Relaxed structures: Fm-3m Au(100) on Imma SiB3(100)

10 cells of Au(100) on 1 of SiB3(100), with [01-3] along [001]; the film is strained by −3.5% and −4.6% in the plane and +6.1% along its normal. The learned potential PET-MAD placed the film on the substrate, for up to three pairs of terminations. DFT then relaxed up to 6 Å on each side of the interface, with the rest of the substrate held and the rest of the film rigid, and the same atoms of each slab alone.

The interface (Au60B144Si48), relaxed in r2SCAN+rVV10:
252
Lattice="6.1996 0 0 0 12.5422 0 0 0 50.4" pbc="T T F"
Si 0.878 3.12 6.647
Si 5.349 9.391 6.633
B 5.392 0.054 7.116
B 5.416 6.2 7.113
B 0.81 6.325 7.122
B 0.786 12.472 7.117
B 0.09 1.461 7.505
B 0.117 4.791 7.516
B 6.113 7.732 7.506
B 6.087 11.064 7.514
B 1.468 0.83 8.411
B 4.787 1.018 8.39
Si 3.071 1.993 8.414
Si 3.091 4.279 8.437
B 4.809 5.244 8.393
B 1.488 5.439 8.423
B 4.734 7.1 8.409
B 1.415 7.292 8.393
Si 3.13 8.266 8.408
Si 3.109 10.549 8.435
B 1.392 11.515 8.394
B 4.713 11.708 8.418
B 0.035 1.424 9.34
B 0.052 4.848 9.348
B 6.164 7.695 9.34
B 6.149 11.119 9.346
B 5.236 0.046 9.855
B 5.247 6.225 9.854
B 0.963 6.318 9.857
B 0.952 12.495 9.855
Si 0.398 3.131 10.389
Si 5.808 9.403 10.389
Si 2.701 3.131 10.684
Si 3.504 9.402 10.682
B 4.063 0.028 11.118
B 4.067 6.243 11.117
B 2.137 6.299 11.119
B 2.132 12.514 11.117
B 3.08 1.409 11.663
B 3.081 4.861 11.662
B 3.12 7.68 11.663
B 3.12 11.132 11.662
B 1.681 0.869 12.579
B 4.488 0.934 12.579
Si 6.184 1.94 12.579
Si 6.184 4.332 12.579
B 4.488 5.337 12.579
B 1.681 5.402 12.579
B 4.519 7.14 12.579
B 1.712 7.205 12.579
Si 0.016 8.211 12.579
Si 0.016 10.603 12.579
B 1.712 11.608 12.579
B 4.519 11.673 12.579
B 3.084 1.414 13.505
B 3.084 4.857 13.505
B 3.116 7.685 13.505
B 3.116 11.128 13.505
B 4.062 0.02 14.042
B 2.137 6.291 14.042
B 4.062 6.251 14.042
B 2.137 12.522 14.042
Si 2.706 3.136 14.515
Si 3.494 9.407 14.515
Si 0.394 3.136 14.82
Si 5.806 9.407 14.82
B 5.237 0.02 15.293
B 0.963 6.291 15.293
B 5.237 6.251 15.293
B 0.963 12.522 15.293
B 0.016 1.414 15.829
B 0.016 4.857 15.829
B 6.184 7.685 15.829
B 6.184 11.128 15.829
B 1.419 0.869 16.756
B 4.812 0.934 16.756
Si 3.116 1.94 16.756
Si 3.116 4.332 16.756
B 4.812 5.337 16.756
B 1.419 5.402 16.756
B 4.781 7.14 16.756
B 1.388 7.205 16.756
Si 3.084 8.211 16.756
Si 3.084 10.603 16.756
B 1.388 11.608 16.756
B 4.781 11.673 16.756
B 0.016 1.414 17.682
B 0.016 4.857 17.682
B 6.184 7.685 17.682
B 6.184 11.128 17.682
B 5.237 0.02 18.218
B 0.963 6.291 18.218
B 5.237 6.251 18.218
B 0.963 12.522 18.218
Si 0.394 3.136 18.692
Si 5.806 9.407 18.692
Si 2.706 3.136 18.996
Si 3.494 9.407 18.996
B 4.062 0.02 19.469
B 2.137 6.291 19.469
B 4.062 6.251 19.469
B 2.137 12.522 19.469
B 3.084 1.414 20.006
B 3.084 4.857 20.006
B 3.116 7.685 20.006
B 3.116 11.128 20.006
B 1.681 0.869 20.932
B 4.488 0.934 20.932
Si 6.184 1.94 20.932
Si 6.184 4.332 20.932
B 4.488 5.337 20.932
B 1.681 5.402 20.932
B 4.519 7.14 20.932
B 1.712 7.205 20.932
Si 0.016 8.211 20.932
Si 0.016 10.603 20.932
B 1.712 11.608 20.932
B 4.519 11.673 20.932
B 3.084 1.414 21.858
B 3.084 4.857 21.858
B 3.116 7.685 21.858
B 3.116 11.128 21.858
B 4.062 0.02 22.395
B 2.137 6.291 22.395
B 4.062 6.251 22.395
B 2.137 12.522 22.395
Si 2.706 3.136 22.868
Si 3.494 9.407 22.868
Si 0.394 3.136 23.172
Si 5.806 9.407 23.172
B 5.237 0.02 23.645
B 0.963 6.291 23.645
B 5.237 6.251 23.645
B 0.963 12.522 23.645
B 0.016 1.414 24.182
B 0.016 4.857 24.182
B 6.184 7.685 24.182
B 6.184 11.128 24.182
B 1.419 0.869 25.108
B 4.812 0.934 25.108
Si 3.116 1.94 25.108
Si 3.116 4.332 25.108
B 4.812 5.337 25.108
B 1.419 5.402 25.108
B 4.781 7.14 25.108
B 1.388 7.205 25.108
Si 3.084 8.211 25.108
Si 3.084 10.603 25.108
B 1.388 11.608 25.108
B 4.781 11.673 25.108
B 0.018 1.42 26.032
B 0.015 4.853 26.034
B 6.184 7.69 26.034
B 6.182 11.122 26.032
B 5.243 0.023 26.565
B 0.959 6.29 26.567
B 5.241 6.252 26.567
B 0.956 12.519 26.565
Si 0.378 3.137 27.059
Si 5.823 9.406 27.059
Si 2.694 3.139 27.343
Si 3.507 9.404 27.343
B 4.072 0.029 27.814
B 4.07 6.25 27.822
B 2.129 6.295 27.822
B 2.128 12.513 27.814
B 3.063 1.402 28.327
B 3.095 4.865 28.342
B 3.104 7.679 28.342
B 3.136 11.141 28.328
B 1.649 0.838 29.28
B 4.487 0.951 29.271
B 1.674 5.409 29.274
B 4.511 5.354 29.295
B 4.525 7.136 29.274
B 1.688 7.191 29.295
B 1.712 11.592 29.272
B 4.55 11.706 29.282
Si 6.191 1.942 29.358
Si 0 4.338 29.352
Si 6.199 8.207 29.353
Si 0.009 10.603 29.36
B 3.049 1.435 30.126
B 3.086 4.845 30.148
B 3.113 7.7 30.148
B 3.15 11.109 30.127
B 3.979 0.063 30.719
B 2.217 6.26 30.739
B 3.981 6.285 30.739
B 2.22 12.482 30.718
Si 2.848 3.129 31.127
Si 3.351 9.415 31.129
Au 0.343 3.169 31.551
Au 5.854 9.375 31.555
Au 4.981 0.642 32.565
Au 1.286 5.765 32.631
Au 4.912 6.785 32.631
Au 1.214 11.918 32.565
Au 4.269 4.056 32.85
Au 1.932 8.495 32.855
Au 2.329 1.878 33.13
Au 3.859 10.686 33.123
Au 3.095 6.284 34.888
Au 1.815 3.853 34.991
Au 5.587 5.057 35.028
Au 0.6 7.508 35.028
Au 4.375 8.715 34.988
Au 3.095 0.011 35.096
Au 0.537 1.268 35.065
Au 4.324 2.51 35.117
Au 1.864 10.056 35.114
Au 5.653 11.299 35.06
Au 2.45 1.909 37.224
Au 6.186 3.172 37.232
Au 3.703 4.423 37.204
Au 1.243 5.657 37.219
Au 4.945 6.913 37.218
Au 2.485 8.147 37.203
Au 0.002 9.397 37.23
Au 3.739 10.659 37.222
Au 4.951 0.652 37.26
Au 1.237 11.915 37.259
Au 3.093 0.013 39.406
Au 0.613 1.267 39.406
Au 4.333 2.521 39.406
Au 1.853 3.776 39.406
Au 5.573 5.03 39.406
Au 3.093 6.284 39.406
Au 0.613 7.538 39.406
Au 4.333 8.792 39.406
Au 1.853 10.047 39.406
Au 5.573 11.301 39.406
Au 4.948 0.632 41.602
Au 2.468 1.887 41.602
Au 6.188 3.141 41.602
Au 3.708 4.395 41.602
Au 1.228 5.649 41.602
Au 4.948 6.904 41.602
Au 2.468 8.158 41.602
Au 6.188 9.412 41.602
Au 3.708 10.666 41.602
Au 1.228 11.92 41.602
Au 3.089 0.006 43.803
Au 0.609 1.26 43.803
Au 4.329 2.514 43.803
Au 1.849 3.768 43.803
Au 5.569 5.023 43.803
Au 3.089 6.277 43.803
Au 0.609 7.531 43.803
Au 4.329 8.785 43.803
Au 1.849 10.04 43.803
Au 5.569 11.294 43.803

The strained slab of Fm-3m Au(100) alone (Au60), relaxed in r2SCAN+rVV10:
60
Lattice="6.1996 0 0 0 12.5422 0 0 0 24" pbc="T T F"
Au 4.959 0.643 6.554
Au 2.476 1.89 6.553
Au 6.199 3.151 6.554
Au 3.716 4.399 6.554
Au 1.239 5.659 6.554
Au 4.956 6.907 6.554
Au 2.479 8.168 6.554
Au 6.196 9.416 6.555
Au 3.719 10.676 6.555
Au 1.236 11.925 6.554
Au 3.096 0.015 8.729
Au 0.616 1.269 8.73
Au 4.336 2.524 8.729
Au 1.856 3.778 8.73
Au 5.576 5.032 8.73
Au 3.096 6.286 8.729
Au 0.616 7.54 8.729
Au 4.335 8.794 8.73
Au 1.856 10.049 8.73
Au 5.575 11.303 8.729
Au 4.955 0.646 10.905
Au 2.476 1.9 10.905
Au 6.196 3.154 10.905
Au 3.715 4.408 10.905
Au 1.236 5.663 10.906
Au 4.955 6.916 10.905
Au 2.476 8.171 10.905
Au 6.195 9.425 10.905
Au 3.716 10.68 10.905
Au 1.236 11.933 10.905
Au 3.096 0.02 13.088
Au 0.616 1.274 13.088
Au 4.336 2.528 13.088
Au 1.856 3.783 13.088
Au 5.575 5.037 13.088
Au 3.096 6.291 13.088
Au 0.616 7.545 13.088
Au 4.336 8.799 13.088
Au 1.856 10.053 13.088
Au 5.575 11.308 13.088
Au 4.95 0.639 15.283
Au 2.47 1.894 15.283
Au 6.19 3.148 15.283
Au 3.71 4.402 15.283
Au 1.23 5.656 15.283
Au 4.95 6.91 15.283
Au 2.47 8.165 15.283
Au 6.19 9.419 15.283
Au 3.71 10.673 15.283
Au 1.23 11.927 15.283
Au 3.092 0.013 17.485
Au 0.612 1.267 17.485
Au 4.332 2.521 17.485
Au 1.852 3.776 17.485
Au 5.572 5.03 17.485
Au 3.092 6.284 17.485
Au 0.612 7.538 17.485
Au 4.332 8.792 17.485
Au 1.852 10.047 17.485
Au 5.572 11.301 17.485

The interface (Au60B144Si48), relaxed in r2SCAN+rVV10:
252
Lattice="6.1996 0 0 0 12.5422 0 0 0 51.2" pbc="T T F"
Si 3.209 9.412 6.772
Si 5.437 9.403 7.309
B 0.766 0.062 7.688
B 5.363 0.109 7.741
B 0.764 6.2 7.686
B 5.361 6.152 7.742
B 6.125 7.674 8.056
B 6.126 11.131 8.058
B 0.007 1.439 8.204
B 0.007 4.824 8.203
Si 3.087 8.169 8.795
Si 3.088 10.624 8.833
B 1.453 0.928 8.997
Si 3.089 2.025 9.03
Si 3.087 4.229 9.034
B 1.454 5.333 8.997
B 4.716 7.076 9.024
B 1.397 7.182 8.957
B 1.399 11.622 8.96
B 4.718 11.726 9.025
B 4.759 1.021 9.052
B 4.755 5.235 9.05
B 6.17 7.659 9.894
B 6.172 11.147 9.898
B 0.025 1.46 9.971
B 0.023 4.801 9.969
B 0.966 6.275 10.444
B 0.968 12.529 10.446
B 5.245 0.045 10.474
B 5.244 6.218 10.471
Si 5.812 9.402 10.92
Si 0.419 3.131 11.017
Si 3.485 9.407 11.177
Si 2.733 3.134 11.291
B 4.063 0.021 11.718
B 4.062 6.246 11.717
B 2.141 6.293 11.707
B 2.143 12.517 11.707
B 3.12 7.692 12.239
B 3.121 11.119 12.244
B 3.083 1.411 12.266
B 3.082 4.859 12.268
B 1.681 0.869 13.171
B 4.488 0.934 13.171
Si 6.184 1.94 13.171
Si 6.184 4.332 13.171
B 4.488 5.337 13.171
B 1.681 5.402 13.171
B 4.519 7.14 13.171
B 1.712 7.205 13.171
Si 0.016 8.211 13.171
Si 0.016 10.603 13.171
B 1.712 11.608 13.171
B 4.519 11.673 13.171
B 3.084 1.414 14.097
B 3.084 4.857 14.097
B 3.116 7.685 14.097
B 3.116 11.128 14.097
B 4.062 0.02 14.634
B 2.137 6.291 14.634
B 4.062 6.251 14.634
B 2.137 12.522 14.634
Si 2.706 3.136 15.107
Si 3.494 9.407 15.107
Si 0.394 3.136 15.411
Si 5.806 9.407 15.411
B 5.237 0.02 15.884
B 0.963 6.291 15.884
B 5.237 6.251 15.884
B 0.963 12.522 15.884
B 0.016 1.414 16.421
B 0.016 4.857 16.421
B 6.184 7.685 16.421
B 6.184 11.128 16.421
B 1.419 0.869 17.347
B 4.812 0.934 17.347
Si 3.116 1.94 17.347
Si 3.116 4.332 17.347
B 4.812 5.337 17.347
B 1.419 5.402 17.347
B 4.781 7.14 17.347
B 1.388 7.205 17.347
Si 3.084 8.211 17.347
Si 3.084 10.603 17.347
B 1.388 11.608 17.347
B 4.781 11.673 17.347
B 0.016 1.414 18.273
B 0.016 4.857 18.273
B 6.184 7.685 18.273
B 6.184 11.128 18.273
B 5.237 0.02 18.81
B 0.963 6.291 18.81
B 5.237 6.251 18.81
B 0.963 12.522 18.81
Si 0.394 3.136 19.283
Si 5.806 9.407 19.283
Si 2.706 3.136 19.587
Si 3.494 9.407 19.587
B 4.062 0.02 20.06
B 2.137 6.291 20.06
B 4.062 6.251 20.06
B 2.137 12.522 20.06
B 3.084 1.414 20.597
B 3.084 4.857 20.597
B 3.116 7.685 20.597
B 3.116 11.128 20.597
B 1.681 0.869 21.523
B 4.488 0.934 21.523
Si 6.184 1.94 21.523
Si 6.184 4.332 21.523
B 4.488 5.337 21.523
B 1.681 5.402 21.523
B 4.519 7.14 21.523
B 1.712 7.205 21.523
Si 0.016 8.211 21.523
Si 0.016 10.603 21.523
B 1.712 11.608 21.523
B 4.519 11.673 21.523
B 3.084 1.414 22.45
B 3.084 4.857 22.45
B 3.116 7.685 22.45
B 3.116 11.128 22.45
B 4.062 0.02 22.986
B 2.137 6.291 22.986
B 4.062 6.251 22.986
B 2.137 12.522 22.986
Si 2.706 3.136 23.459
Si 3.494 9.407 23.459
Si 0.394 3.136 23.764
Si 5.806 9.407 23.764
B 5.237 0.02 24.237
B 0.963 6.291 24.237
B 5.237 6.251 24.237
B 0.963 12.522 24.237
B 0.016 1.414 24.773
B 0.016 4.857 24.773
B 6.184 7.685 24.773
B 6.184 11.128 24.773
B 1.419 0.869 25.7
B 4.812 0.934 25.7
Si 3.116 1.94 25.7
Si 3.116 4.332 25.7
B 4.812 5.337 25.7
B 1.419 5.402 25.7
B 4.781 7.14 25.7
B 1.388 7.205 25.7
Si 3.084 8.211 25.7
Si 3.084 10.603 25.7
B 1.388 11.608 25.7
B 4.781 11.673 25.7
B 0.023 1.427 26.608
B 0.012 4.849 26.638
B 6.182 7.685 26.631
B 6.184 11.126 26.622
B 0.953 12.527 27.142
B 5.247 0.023 27.157
B 5.235 6.246 27.18
B 0.96 6.286 27.172
Si 0.372 3.13 27.639
Si 5.822 9.411 27.637
Si 3.503 9.421 27.896
Si 2.692 3.18 27.991
B 4.063 0.022 28.401
B 2.138 12.536 28.366
B 2.122 6.309 28.451
B 4.07 6.266 28.467
B 3.085 1.413 28.91
B 3.106 7.727 28.918
B 3.086 11.13 28.891
B 3.071 4.902 29.051
B 1.644 0.894 29.794
Si 6.154 1.997 29.789
B 1.653 11.63 29.793
B 4.484 0.919 29.879
B 4.519 7.227 29.892
B 1.676 7.286 29.858
Si 6.189 8.289 29.93
Si 6.163 10.651 29.922
B 4.475 11.667 29.866
B 4.483 5.43 30.007
B 1.65 5.489 29.965
Si 6.181 4.459 30.3
B 3.052 1.446 30.705
B 3.096 7.85 30.709
B 3.043 11.102 30.696
B 3.045 4.957 30.895
B 2.127 12.537 31.238
B 2.196 6.471 31.336
B 3.873 12.527 31.284
B 3.937 6.451 31.368
Si 2.871 3.126 31.797
Si 0.487 2.773 32.03
Au 0.026 9.534 32.115
Au 3.128 9.48 32.117
Au 0.529 0.101 32.686
Au 5.989 4.89 32.959
Au 1.346 7.158 33.174
Au 4.63 7.304 33.276
Au 4.114 11.983 33.332
Au 4.757 2.29 33.38
Au 3.125 4.875 33.809
Au 2.03 2.109 33.963
Au 1.41 10.564 34.281
Au 3.678 9.313 35.161
Au 0.101 8.373 35.416
Au 5.1 5.694 35.649
Au 2.645 0.08 35.699
Au 0.046 1.544 35.733
Au 1.201 4.217 35.712
Au 2.494 6.847 35.7
Au 5.334 11.453 35.682
Au 3.812 2.993 35.888
Au 4.441 0.977 37.834
Au 0.678 6.122 37.823
Au 4.42 7.397 37.781
Au 1.948 8.6 37.756
Au 3.251 10.97 37.786
Au 0.781 12.26 37.837
Au 1.946 2.266 37.864
Au 5.673 3.572 37.863
Au 3.17 4.87 37.868
Au 5.721 9.79 37.851
Au 2.581 0.409 40.008
Au 0.101 1.663 40.008
Au 3.821 2.917 40.008
Au 1.341 4.171 40.008
Au 5.06 5.426 40.008
Au 2.581 6.68 40.008
Au 0.101 7.934 40.008
Au 3.821 9.188 40.008
Au 1.341 10.443 40.008
Au 5.06 11.697 40.008
Au 4.435 1.028 42.203
Au 1.955 2.283 42.203
Au 5.675 3.537 42.203
Au 3.195 4.791 42.203
Au 0.715 6.045 42.203
Au 4.435 7.3 42.203
Au 1.955 8.554 42.203
Au 5.675 9.808 42.203
Au 3.195 11.062 42.203
Au 0.715 12.316 42.203
Au 2.577 0.402 44.405
Au 0.097 1.656 44.405
Au 3.817 2.91 44.405
Au 1.337 4.164 44.405
Au 5.056 5.419 44.405
Au 2.577 6.673 44.405
Au 0.097 7.927 44.405
Au 3.817 9.181 44.405
Au 1.337 10.436 44.405
Au 5.056 11.69 44.405
